Relaxed structures from a DFT study of Ni at the (11-21)[1-100] symmetric tilt grain boundary in hcp Ru

They can include metastable forms and reference structures, such as a clean host or a free molecule. Learned potentials proposed many of the starting structures, and made any amorphous part.

A periodic cell (NiRu159), relaxed in r2SCAN with the first 28 atoms held:
160
Lattice="9.3673 0 0 -4.6836 8.9433 0 0 0 25.8807" pbc="T T T"
Ru 2.342 2.517 0
Ru 7.025 2.517 0
Ru 0 6.989 0
Ru 4.684 6.989 0
Ru 1.033 0.376 0.723
Ru 5.717 0.376 0.723
Ru -1.309 4.848 0.723
Ru 3.375 4.848 0.723
Ru 0.158 2.822 1.337
Ru 4.842 2.822 1.337
Ru -2.184 7.294 1.337
Ru 2.5 7.294 1.337
Ru 3.35 0.806 1.944
Ru 8.034 0.806 1.944
Ru 1.008 5.278 1.944
Ru 5.692 5.278 1.944
Ru 1.333 0.806 23.937
Ru 6.017 0.806 23.937
Ru -1.008 5.278 23.937
Ru 3.675 5.278 23.937
Ru -0.158 2.822 24.543
Ru 4.526 2.822 24.543
Ru -2.5 7.294 24.543
Ru 2.184 7.294 24.543
Ru 3.65 0.376 25.157
Ru 8.334 0.376 25.157
Ru 1.309 4.848 25.157
Ru 5.992 4.848 25.157
Ru 2.496 3.23 2.607
Ru 7.182 3.229 2.61
Ru 0.155 7.701 2.608
Ru 4.839 7.701 2.608
Ru 0.97 1.204 3.25
Ru 3.312 5.676 3.248
Ru 5.653 1.204 3.251
Ru -1.371 5.674 3.25
Ru 0.189 3.659 3.887
Ru 4.871 3.656 3.885
Ru -2.154 8.13 3.887
Ru 2.531 8.132 3.889
Ru 3.31 1.632 4.54
Ru 0.965 6.099 4.541
Ru 5.65 6.098 4.54
Ru 7.991 1.632 4.556
Ru 2.527 4.074 5.192
Ru 7.208 4.071 5.193
Ru 0.183 8.537 5.192
Ru 4.868 8.544 5.191
Ru 0.969 2.044 5.832
Ru 5.652 2.043 5.833
Ru -1.375 6.51 5.836
Ru 3.311 6.51 5.837
Ru 2.524 0.011 6.471
Ru 7.204 0.009 6.469
Ru 0.181 4.477 6.473
Ru 4.862 4.481 6.469
Ru 3.309 2.448 7.122
Ru 7.995 2.451 7.118
Ru 0.969 6.919 7.111
Ru 5.655 6.921 7.104
Ru 0.186 0.413 7.754
Ru 4.865 0.417 7.751
Ru -2.152 4.896 7.762
Ru 2.528 4.892 7.751
Ru 0.958 2.863 8.407
Ru 5.653 2.862 8.402
Ru -1.378 7.327 8.404
Ru 3.308 7.334 8.401
Ru 2.532 0.832 9.051
Ru 7.219 0.834 9.067
Ru 0.171 5.313 9.054
Ru 4.877 5.306 9.053
Ni -1.358 3.301 9.666
Ru 3.315 3.285 9.687
Ru -3.708 7.762 9.7
Ru 0.979 7.761 9.692
Ru 0.128 1.262 10.335
Ru 4.836 1.254 10.336
Ru -2.18 5.731 10.316
Ru 2.496 5.732 10.324
Ru 1.008 3.688 10.99
Ru 5.7 3.674 10.983
Ru 3.345 8.15 10.996
Ru -1.335 8.152 10.995
Ru 7.196 1.696 11.544
Ru 2.496 1.662 11.582
Ru 4.838 6.131 11.599
Ru 0.164 6.151 11.596
Ru -1.284 4.095 12.196
Ru 3.371 4.1 12.191
Ru -3.644 8.582 12.215
Ru 1.069 8.61 12.24
Ru -2.354 6.415 12.936
Ru 2.34 6.418 12.937
Ru -0.024 1.944 12.954
Ru 4.616 1.956 12.975
Ru 6.007 4.07 13.65
Ru 1.319 4.077 13.663
Ru -1.029 8.54 13.659
Ru 3.659 8.539 13.663
Ru 6.859 1.608 14.234
Ru 2.194 1.627 14.257
Ru -0.16 6.095 14.269
Ru 4.531 6.095 14.27
Ru -1.016 3.642 14.861
Ru 3.678 3.649 14.886
Ru -3.349 8.121 14.88
Ru 1.329 8.116 14.881
Ru -0.168 1.226 15.545
Ru 4.519 1.224 15.546
Ru -2.499 5.694 15.538
Ru 2.185 5.697 15.544
Ru 6.061 3.245 16.169
Ru 1.374 3.251 16.177
Ru -0.971 7.72 16.184
Ru 3.714 7.721 16.185
Ru 2.151 0.8 16.822
Ru 6.838 0.799 16.819
Ru -0.189 5.269 16.819
Ru 4.497 5.273 16.825
Ru -0.968 2.831 17.475
Ru 3.717 2.832 17.474
Ru -3.308 7.303 17.475
Ru 1.373 7.304 17.477
Ru -0.184 0.391 18.126
Ru 4.498 0.391 18.128
Ru -2.526 4.861 18.122
Ru 2.157 4.863 18.124
Ru 1.372 2.426 18.768
Ru 6.056 2.425 18.766
Ru -0.97 6.895 18.769
Ru 3.713 6.896 18.77
Ru -0.182 4.458 19.406
Ru 4.502 4.458 19.406
Ru -2.523 8.93 19.405
Ru 2.16 8.931 19.405
Ru -0.97 2.024 20.043
Ru 3.713 2.024 20.044
Ru -3.312 6.496 20.043
Ru 1.372 6.495 20.043
Ru 2.156 4.056 20.689
Ru 6.84 4.056 20.688
Ru -0.185 8.527 20.689
Ru 4.498 8.527 20.689
Ru 1.375 1.615 21.339
Ru 6.058 1.615 21.338
Ru -0.967 6.086 21.339
Ru 3.717 6.087 21.339
Ru -0.189 3.647 21.992
Ru 4.495 3.647 21.992
Ru -2.53 8.118 21.992
Ru 2.153 8.118 21.992
Ru 3.712 1.196 22.631
Ru 8.396 1.196 22.63
Ru 1.37 5.667 22.631
Ru 6.054 5.667 22.63
Ru 2.185 3.223 23.272
Ru 6.869 3.223 23.271
Ru -0.156 7.695 23.271
Ru 4.527 7.695 23.272

A slab (NiRu160, net moment 2.4 μB), relaxed in r2SCAN with the first 28 atoms held:
161
Lattice="9.3673 0 0 -4.6836 8.9433 0 0 0 37.85" pbc="T T F"
Ru 1.324 0.808 16.659
Ru 6.008 0.808 16.659
Ru -1.018 5.279 16.659
Ru 3.666 5.279 16.659
Ru -0.171 2.824 17.26
Ru 4.512 2.824 17.26
Ru -2.513 7.295 17.26
Ru 2.17 7.295 17.26
Ru 3.639 0.375 17.881
Ru 8.323 0.375 17.881
Ru 1.298 4.847 17.881
Ru 5.981 4.847 17.881
Ru 2.342 2.521 18.608
Ru 7.025 2.521 18.608
Ru 0 6.993 18.608
Ru 4.683 6.993 18.608
Ru 1.017 0.392 19.326
Ru 5.701 0.392 19.326
Ru -1.324 4.863 19.326
Ru 3.359 4.863 19.326
Ru 0.151 2.844 19.934
Ru 4.834 2.844 19.934
Ru -2.191 7.316 19.934
Ru 2.492 7.316 19.934
Ru 3.34 0.829 20.549
Ru 8.024 0.829 20.549
Ru 0.998 5.301 20.549
Ru 5.682 5.301 20.549
Ni -0.193 2.02 5.956
Ru 1.364 4.033 6.453
Ru 6.033 4.023 6.477
Ru -0.972 8.527 6.497
Ru 3.718 8.547 6.477
Ru 2.122 1.629 7.034
Ru 6.862 1.616 7.043
Ru 4.487 6.117 7.05
Ru -0.174 6.117 7.061
Ru -0.971 3.691 7.613
Ru 3.717 3.675 7.6
Ru -3.301 8.141 7.62
Ru 1.389 8.155 7.606
Ru 4.509 1.217 8.233
Ru -2.526 5.685 8.212
Ru 2.17 5.706 8.233
Ru -0.178 1.203 8.264
Ru 1.361 3.267 8.913
Ru 6.04 3.254 8.909
Ru -0.991 7.732 8.923
Ru 3.693 7.724 8.926
Ru 2.143 0.816 9.548
Ru 4.484 5.286 9.541
Ru 6.823 0.813 9.553
Ru -0.202 5.289 9.551
Ru -0.976 2.845 10.203
Ru 3.704 2.838 10.196
Ru -3.318 7.309 10.193
Ru 1.365 7.318 10.201
Ru -0.196 0.406 10.849
Ru 4.487 0.403 10.84
Ru -2.54 4.877 10.837
Ru 2.145 4.88 10.836
Ru 1.364 2.436 11.495
Ru 6.047 2.436 11.498
Ru -0.98 6.905 11.5
Ru 3.706 6.905 11.497
Ru -0.193 4.468 12.13
Ru 4.489 4.466 12.129
Ru -2.538 8.939 12.13
Ru 2.149 8.939 12.133
Ru -0.981 2.031 12.769
Ru 3.704 2.03 12.765
Ru -3.322 6.502 12.767
Ru 1.362 6.503 12.766
Ru 2.146 4.062 13.411
Ru 6.829 4.063 13.411
Ru -0.196 8.535 13.414
Ru 4.489 8.531 13.419
Ru 1.364 1.62 14.066
Ru 6.048 1.62 14.064
Ru -0.977 6.091 14.065
Ru 3.705 6.09 14.065
Ru -0.199 3.651 14.716
Ru 4.485 3.651 14.714
Ru -2.54 8.122 14.716
Ru 2.143 8.122 14.717
Ru 3.701 1.198 15.354
Ru 8.384 1.198 15.355
Ru 1.359 5.67 15.354
Ru 6.043 5.67 15.353
Ru 2.178 3.226 15.995
Ru 6.861 3.226 15.995
Ru -0.165 7.698 15.995
Ru 4.518 7.699 15.994
Ru 2.49 3.248 21.213
Ru 7.174 3.248 21.212
Ru 0.148 7.719 21.213
Ru 4.832 7.719 21.212
Ru 5.645 1.221 21.85
Ru -1.38 5.693 21.85
Ru 3.304 5.693 21.85
Ru 0.962 1.221 21.85
Ru 0.177 3.672 22.487
Ru 4.861 3.672 22.487
Ru -2.165 8.143 22.487
Ru 2.519 8.143 22.487
Ru 3.298 1.64 23.141
Ru 7.982 1.64 23.141
Ru 0.956 6.111 23.141
Ru 5.64 6.111 23.141
Ru 2.517 4.081 23.789
Ru 7.201 4.081 23.789
Ru 0.175 8.552 23.789
Ru 4.859 8.552 23.789
Ru 0.957 2.053 24.435
Ru 5.641 2.053 24.435
Ru -1.385 6.524 24.435
Ru 3.299 6.524 24.435
Ru 2.515 0.02 25.076
Ru 7.198 0.02 25.076
Ru 0.173 4.492 25.076
Ru 4.857 4.492 25.076
Ru 3.3 2.455 25.716
Ru 7.984 2.456 25.716
Ru 0.958 6.927 25.716
Ru 5.642 6.927 25.716
Ru 0.176 0.423 26.351
Ru 4.86 0.423 26.351
Ru -2.165 4.894 26.351
Ru 2.518 4.894 26.351
Ru 0.955 2.869 27.009
Ru 5.639 2.869 27.009
Ru -1.387 7.341 27.009
Ru 3.297 7.341 27.009
Ru 2.52 0.831 27.65
Ru 7.203 0.831 27.65
Ru 0.178 5.302 27.65
Ru 4.861 5.303 27.65
Ru -1.389 3.279 28.304
Ru 3.295 3.279 28.304
Ru -3.731 7.751 28.304
Ru 0.953 7.751 28.304
Ru 0.164 1.25 28.927
Ru 4.847 1.25 28.927
Ru -2.178 5.721 28.927
Ru 2.506 5.721 28.927
Ru 0.974 3.681 29.625
Ru 5.658 3.682 29.625
Ru -1.368 8.153 29.625
Ru 3.316 8.153 29.625
Ru 2.542 1.672 30.236
Ru 7.225 1.672 30.236
Ru 0.2 6.144 30.236
Ru 4.883 6.144 30.236
Ru -1.375 4.098 30.796
Ru 3.308 4.098 30.796
Ru -3.717 8.57 30.796
Ru 0.967 8.57 30.796
Ru 0.185 2.038 31.352
Ru 4.869 2.038 31.352
Ru -2.157 6.509 31.352
Ru 2.527 6.51 31.352

A slab (NiRu159, net moment 4.8 μB), relaxed in r2SCAN with the first 28 atoms held:
160
Lattice="9.3673 0 0 -4.6836 8.9433 0 0 0 37.85" pbc="T T F"
Ru 1.324 0.808 16.659
Ru 6.008 0.808 16.659
Ru -1.018 5.279 16.659
Ru 3.666 5.279 16.659
Ru -0.171 2.824 17.26
Ru 4.512 2.824 17.26
Ru -2.513 7.295 17.26
Ru 2.17 7.295 17.26
Ru 3.639 0.375 17.881
Ru 8.323 0.375 17.881
Ru 1.298 4.847 17.881
Ru 5.981 4.847 17.881
Ru 2.342 2.521 18.608
Ru 7.025 2.521 18.608
Ru 0 6.993 18.608
Ru 4.683 6.993 18.608
Ru 1.017 0.392 19.326
Ru 5.701 0.392 19.326
Ru -1.324 4.863 19.326
Ru 3.359 4.863 19.326
Ru 0.151 2.844 19.934
Ru 4.834 2.844 19.934
Ru -2.191 7.316 19.934
Ru 2.492 7.316 19.934
Ru 3.34 0.829 20.549
Ru 8.024 0.829 20.549
Ru 0.998 5.301 20.549
Ru 5.682 5.301 20.549
Ru 6.048 4.053 6.495
Ru -0.976 8.508 6.5
Ru 3.719 8.521 6.49
Ni 1.349 4.035 6.615
Ru 6.837 1.625 7.047
Ru 2.167 1.644 7.063
Ru -0.169 6.085 7.07
Ru 4.492 6.113 7.06
Ru -0.981 3.68 7.638
Ru 3.727 3.689 7.628
Ru -3.295 8.149 7.618
Ru 1.381 8.149 7.609
Ru -0.18 1.226 8.227
Ru 4.502 1.215 8.223
Ru -2.523 5.697 8.224
Ru 2.163 5.709 8.232
Ru 1.342 3.252 8.936
Ru 6.029 3.263 8.905
Ru -0.988 7.722 8.915
Ru 3.692 7.736 8.922
Ru 2.139 0.817 9.537
Ru 6.819 0.818 9.542
Ru -0.201 5.284 9.557
Ru 4.487 5.295 9.551
Ru -0.98 2.839 10.199
Ru 3.708 2.845 10.195
Ru -3.316 7.313 10.201
Ru 1.367 7.309 10.199
Ru -0.197 0.406 10.841
Ru 4.487 0.401 10.839
Ru -2.541 4.878 10.84
Ru 2.146 4.881 10.84
Ru 1.366 2.439 11.486
Ru 6.046 2.433 11.502
Ru -0.979 6.903 11.501
Ru 3.706 6.906 11.501
Ru 2.147 0 12.132
Ru -0.194 4.466 12.132
Ru 4.489 4.465 12.132
Ru 2.148 8.939 12.129
Ru -0.982 2.03 12.767
Ru 3.704 2.03 12.765
Ru -3.322 6.502 12.768
Ru 1.362 6.503 12.767
Ru 2.145 4.061 13.411
Ru 6.83 4.063 13.413
Ru -0.196 8.534 13.411
Ru 4.489 8.536 13.413
Ru 1.363 1.619 14.068
Ru 6.048 1.619 14.063
Ru -0.977 6.091 14.066
Ru 3.706 6.091 14.066
Ru -0.2 3.649 14.715
Ru 4.485 3.651 14.715
Ru -2.541 8.122 14.715
Ru 2.143 8.123 14.716
Ru 3.701 1.198 15.353
Ru 8.384 1.198 15.354
Ru 1.359 5.67 15.355
Ru 6.043 5.67 15.354
Ru 2.178 3.227 15.995
Ru 6.861 3.226 15.995
Ru -0.165 7.698 15.996
Ru 4.519 7.698 15.996
Ru 2.49 3.248 21.212
Ru 7.174 3.247 21.212
Ru 0.148 7.72 21.212
Ru 4.832 7.719 21.213
Ru -1.38 5.693 21.85
Ru 3.304 5.693 21.85
Ru 0.962 1.221 21.85
Ru 5.645 1.221 21.85
Ru 0.177 3.672 22.487
Ru 4.861 3.672 22.487
Ru -2.165 8.144 22.487
Ru 2.519 8.143 22.487
Ru 3.298 1.64 23.141
Ru 7.982 1.64 23.142
Ru 0.956 6.111 23.141
Ru 5.64 6.111 23.141
Ru 2.517 4.081 23.789
Ru 7.201 4.081 23.789
Ru 0.175 8.552 23.789
Ru 4.859 8.552 23.789
Ru 0.957 2.053 24.435
Ru 5.641 2.053 24.435
Ru -1.385 6.524 24.435
Ru 3.299 6.524 24.435
Ru 2.515 0.02 25.076
Ru 7.198 0.02 25.076
Ru 0.173 4.492 25.076
Ru 4.857 4.492 25.076
Ru 3.3 2.455 25.716
Ru 7.984 2.455 25.716
Ru 0.958 6.927 25.716
Ru 5.642 6.927 25.716
Ru 0.176 0.423 26.351
Ru 4.86 0.423 26.351
Ru -2.165 4.894 26.351
Ru 2.518 4.894 26.351
Ru 0.955 2.869 27.009
Ru 5.639 2.869 27.009
Ru -1.387 7.341 27.009
Ru 3.297 7.341 27.009
Ru 2.52 0.831 27.65
Ru 7.203 0.831 27.65
Ru 0.178 5.302 27.65
Ru 4.861 5.302 27.65
Ru -1.389 3.279 28.304
Ru 3.295 3.279 28.304
Ru -3.731 7.751 28.304
Ru 0.953 7.751 28.304
Ru 0.164 1.25 28.927
Ru 4.847 1.25 28.927
Ru -2.178 5.721 28.927
Ru 2.505 5.721 28.927
Ru 0.974 3.681 29.625
Ru 5.658 3.681 29.625
Ru -1.368 8.153 29.625
Ru 3.316 8.153 29.625
Ru 2.541 1.672 30.236
Ru 7.225 1.672 30.236
Ru 0.2 6.144 30.236
Ru 4.883 6.144 30.236
Ru -1.375 4.098 30.796
Ru 3.309 4.098 30.796
Ru -3.717 8.57 30.796
Ru 0.967 8.57 30.796
Ru 0.185 2.038 31.352
Ru 4.869 2.038 31.352
Ru -2.157 6.509 31.352
Ru 2.527 6.51 31.352

A slab (NiRu159, net moment 3.9 μB), relaxed in r2SCAN with the first 28 atoms held:
160
Lattice="9.3673 0 0 -4.6836 8.9433 0 0 0 37.85" pbc="T T F"
Ru 1.324 0.808 16.659
Ru 6.008 0.808 16.659
Ru -1.018 5.279 16.659
Ru 3.666 5.279 16.659
Ru -0.171 2.824 17.26
Ru 4.512 2.824 17.26
Ru -2.513 7.295 17.26
Ru 2.17 7.295 17.26
Ru 3.639 0.375 17.881
Ru 8.323 0.375 17.881
Ru 1.298 4.847 17.881
Ru 5.981 4.847 17.881
Ru 2.342 2.521 18.608
Ru 7.025 2.521 18.608
Ru 0 6.993 18.608
Ru 4.683 6.993 18.608
Ru 1.017 0.392 19.326
Ru 5.701 0.392 19.326
Ru -1.324 4.863 19.326
Ru 3.359 4.863 19.326
Ru 0.151 2.844 19.934
Ru 4.834 2.844 19.934
Ru -2.191 7.316 19.934
Ru 2.492 7.316 19.934
Ru 3.34 0.829 20.549
Ru 8.024 0.829 20.549
Ru 0.998 5.301 20.549
Ru 5.682 5.301 20.549
Ru 6.047 4.057 6.49
Ru -0.975 8.5 6.492
Ru 3.721 8.524 6.487
Ru 6.835 1.615 7.039
Ru 2.168 1.625 7.08
Ru -0.169 6.081 7.121
Ru 4.487 6.111 7.074
Ru -3.296 8.142 7.618
Ru 1.385 8.141 7.606
Ru -0.999 3.683 7.681
Ru 3.755 3.69 7.665
Ru -0.187 1.235 8.223
Ru 4.509 1.204 8.226
Ru -2.536 5.705 8.237
Ru 2.15 5.693 8.218
Ru 1.336 3.265 8.902
Ru 6.029 3.266 8.891
Ru -0.981 7.706 8.913
Ru 3.687 7.736 8.925
Ru 2.139 0.823 9.534
Ru 6.817 0.816 9.542
Ru -0.197 5.277 9.574
Ru 4.492 5.294 9.564
Ru -0.979 2.84 10.203
Ru 3.709 2.842 10.193
Ru -3.316 7.317 10.205
Ru 1.368 7.307 10.193
Ru -0.196 0.406 10.845
Ru 4.49 0.396 10.838
Ru -2.542 4.881 10.843
Ru 2.149 4.879 10.833
Ru 1.366 2.441 11.472
Ru 6.046 2.435 11.502
Ru -0.981 6.904 11.504
Ru 3.706 6.906 11.501
Ru 2.148 0.003 12.134
Ru -0.194 4.465 12.137
Ru 4.489 4.463 12.135
Ru 2.147 8.939 12.128
Ru -0.983 2.029 12.768
Ru 3.706 2.03 12.766
Ru -3.324 6.504 12.77
Ru 1.363 6.502 12.766
Ru 2.144 4.06 13.408
Ru 6.832 4.063 13.413
Ru -0.194 8.532 13.411
Ru 4.489 8.537 13.411
Ru 1.364 1.622 14.062
Ru 6.048 1.618 14.062
Ru -0.977 6.092 14.068
Ru 3.705 6.091 14.067
Ru -0.2 3.648 14.715
Ru 4.485 3.651 14.716
Ru -2.541 8.123 14.716
Ru 2.143 8.123 14.717
Ru 3.702 1.199 15.352
Ru 8.385 1.198 15.354
Ru 1.359 5.669 15.354
Ru 6.043 5.669 15.355
Ru 2.178 3.227 15.994
Ru 6.861 3.226 15.995
Ru -0.165 7.698 15.996
Ru 4.518 7.699 15.996
Ru 2.49 3.248 21.213
Ru 7.173 3.247 21.212
Ru 0.148 7.72 21.212
Ru 4.832 7.719 21.212
Ru 5.645 1.222 21.85
Ru 0.961 1.222 21.852
Ru -1.38 5.693 21.85
Ru 3.304 5.693 21.851
Ru 0.177 3.672 22.486
Ru 4.861 3.673 22.487
Ru -2.165 8.143 22.488
Ru 2.519 8.143 22.488
Ru 3.3 1.64 23.141
Ru 7.982 1.64 23.141
Ru 0.957 6.112 23.141
Ru 5.64 6.112 23.143
Ru 2.517 4.081 23.788
Ru 7.2 4.081 23.79
Ru 0.176 8.552 23.79
Ru 4.858 8.551 23.789
Ru 0.959 2.049 24.428
Ru 5.641 2.054 24.433
Ru -1.385 6.525 24.437
Ru 3.299 6.524 24.436
Ru 2.515 0.019 25.075
Ru 7.199 0.021 25.076
Ru 0.172 4.491 25.074
Ru 4.857 4.491 25.078
Ru 3.298 2.457 25.717
Ru 7.985 2.456 25.714
Ru 0.959 6.927 25.716
Ru 5.641 6.927 25.718
Ru 0.178 0.423 26.354
Ru 4.859 0.422 26.351
Ru -2.165 4.896 26.354
Ru 2.518 4.897 26.356
Ru 0.956 2.869 27.001
Ru 5.64 2.866 27.01
Ru -1.388 7.34 27.012
Ru 3.297 7.344 27.014
Ru 7.203 0.838 27.648
Ru 0.178 5.306 27.648
Ru 2.52 0.828 27.657
Ru 4.857 5.301 27.654
Ru -1.39 3.275 28.298
Ru 3.298 3.278 28.303
Ru -3.729 7.748 28.31
Ru 0.954 7.75 28.3
Ru 0.161 1.243 28.924
Ru 4.848 1.252 28.925
Ru -2.174 5.715 28.939
Ru 2.514 5.73 28.933
Ru 0.978 3.665 29.584
Ru 5.661 3.678 29.616
Ru -1.373 8.148 29.636
Ru 3.319 8.166 29.614
Ru 2.544 1.66 30.231
Ru 7.221 1.675 30.242
Ru 0.179 6.155 30.237
Ru 4.869 6.14 30.253
Ru -1.353 4.077 30.807
Ru 3.279 4.096 30.816
Ru -3.727 8.582 30.8
Ru 0.978 8.582 30.79
Ru 4.864 2.042 31.348
Ru 0.192 2.07 31.374
Ru -2.182 6.485 31.372
Ru 2.513 6.493 31.399
Ni 0.964 4.49 31.891

A slab (NiRu159, net moment 0.4 μB), relaxed in r2SCAN with the first 28 atoms held:
160
Lattice="9.3673 0 0 -4.6836 8.9433 0 0 0 37.85" pbc="T T F"
Ru 1.324 0.808 16.659
Ru 6.008 0.808 16.659
Ru -1.018 5.279 16.659
Ru 3.666 5.279 16.659
Ru -0.171 2.824 17.26
Ru 4.512 2.824 17.26
Ru -2.513 7.295 17.26
Ru 2.17 7.295 17.26
Ru 3.639 0.375 17.881
Ru 8.323 0.375 17.881
Ru 1.298 4.847 17.881
Ru 5.981 4.847 17.881
Ru 2.342 2.521 18.608
Ru 7.025 2.521 18.608
Ru 0 6.993 18.608
Ru 4.683 6.993 18.608
Ru 1.017 0.392 19.326
Ru 5.701 0.392 19.326
Ru -1.324 4.863 19.326
Ru 3.359 4.863 19.326
Ru 0.151 2.844 19.934
Ru 4.834 2.844 19.934
Ru -2.191 7.316 19.934
Ru 2.492 7.316 19.934
Ru 3.34 0.829 20.549
Ru 8.024 0.829 20.549
Ru 0.998 5.301 20.549
Ru 5.682 5.301 20.549
Ru 6.046 4.055 6.489
Ru -0.977 8.51 6.497
Ru 3.718 8.521 6.484
Ni 1.347 4.038 6.615
Ru 6.836 1.621 7.049
Ru 2.166 1.641 7.063
Ru -0.169 6.084 7.069
Ru 4.491 6.107 7.062
Ru -0.979 3.676 7.639
Ru 3.719 3.69 7.631
Ru -3.293 8.147 7.618
Ru 1.377 8.15 7.608
Ru -0.178 1.226 8.228
Ru 4.501 1.215 8.224
Ru -2.52 5.696 8.225
Ru 2.163 5.712 8.234
Ru 1.343 3.253 8.934
Ru 6.027 3.264 8.904
Ru -0.987 7.723 8.916
Ru 3.692 7.735 8.922
Ru 2.139 0.816 9.537
Ru 6.819 0.818 9.541
Ru -0.201 5.283 9.556
Ru 4.487 5.294 9.552
Ru -0.98 2.838 10.198
Ru 3.707 2.845 10.197
Ru -3.316 7.312 10.2
Ru 1.366 7.309 10.2
Ru -0.196 0.406 10.841
Ru 4.487 0.402 10.839
Ru -2.54 4.878 10.84
Ru 2.146 4.882 10.84
Ru 1.366 2.439 11.486
Ru 6.046 2.434 11.501
Ru -0.979 6.904 11.5
Ru 3.706 6.906 11.5
Ru 2.147 0 12.132
Ru -0.194 4.466 12.132
Ru 4.489 4.466 12.132
Ru 2.148 8.939 12.129
Ru -0.982 2.03 12.767
Ru 3.704 2.03 12.765
Ru -3.322 6.502 12.768
Ru 1.362 6.503 12.767
Ru 2.145 4.061 13.412
Ru 6.83 4.062 13.412
Ru -0.196 8.534 13.411
Ru 4.489 8.536 13.412
Ru 1.363 1.619 14.068
Ru 6.048 1.619 14.063
Ru -0.977 6.091 14.066
Ru 3.706 6.092 14.066
Ru -0.199 3.649 14.715
Ru 4.485 3.651 14.715
Ru -2.54 8.122 14.715
Ru 2.143 8.123 14.716
Ru 3.701 1.198 15.353
Ru 8.384 1.198 15.354
Ru 1.359 5.67 15.355
Ru 6.043 5.67 15.354
Ru 2.178 3.227 15.995
Ru 6.861 3.226 15.995
Ru -0.165 7.698 15.995
Ru 4.519 7.698 15.996
Ru 2.49 3.248 21.212
Ru 7.174 3.247 21.212
Ru 0.148 7.72 21.212
Ru 4.832 7.719 21.213
Ru -1.38 5.693 21.85
Ru 3.304 5.693 21.85
Ru 0.962 1.222 21.85
Ru 5.645 1.222 21.85
Ru 0.177 3.672 22.487
Ru 4.861 3.672 22.487
Ru -2.165 8.143 22.487
Ru 2.519 8.143 22.487
Ru 3.299 1.64 23.141
Ru 7.982 1.64 23.141
Ru 0.957 6.112 23.141
Ru 5.64 6.111 23.141
Ru 2.517 4.081 23.789
Ru 7.201 4.081 23.789
Ru 0.176 8.552 23.789
Ru 4.859 8.552 23.789
Ru 0.957 2.053 24.435
Ru 5.641 2.053 24.435
Ru -1.385 6.524 24.435
Ru 3.299 6.524 24.435
Ru 2.515 0.02 25.076
Ru 7.198 0.02 25.076
Ru 0.173 4.492 25.076
Ru 4.857 4.492 25.076
Ru 3.3 2.456 25.716
Ru 7.984 2.456 25.716
Ru 0.958 6.927 25.716
Ru 5.642 6.927 25.716
Ru 0.177 0.423 26.352
Ru 4.86 0.423 26.352
Ru -2.165 4.895 26.352
Ru 2.518 4.895 26.352
Ru 0.956 2.869 27.009
Ru 5.639 2.869 27.009
Ru -1.386 7.34 27.009
Ru 3.298 7.34 27.009
Ru 2.519 0.831 27.65
Ru 7.203 0.831 27.65
Ru 0.178 5.302 27.65
Ru 4.861 5.302 27.65
Ru -1.39 3.28 28.303
Ru 3.294 3.28 28.303
Ru -3.732 7.751 28.303
Ru 0.952 7.751 28.303
Ru 0.162 1.25 28.927
Ru 4.846 1.25 28.927
Ru -2.179 5.722 28.927
Ru 2.504 5.722 28.927
Ru 0.976 3.681 29.626
Ru 5.66 3.681 29.626
Ru -1.366 8.153 29.626
Ru 3.318 8.153 29.626
Ru 2.541 1.669 30.234
Ru 7.225 1.669 30.234
Ru 0.2 6.141 30.234
Ru 4.883 6.141 30.234
Ru -1.375 4.093 30.792
Ru 3.308 4.093 30.792
Ru -3.717 8.565 30.792
Ru 0.967 8.565 30.792
Ru 0.183 2.039 31.358
Ru 4.867 2.039 31.358
Ru -2.159 6.51 31.358
Ru 2.525 6.511 31.358
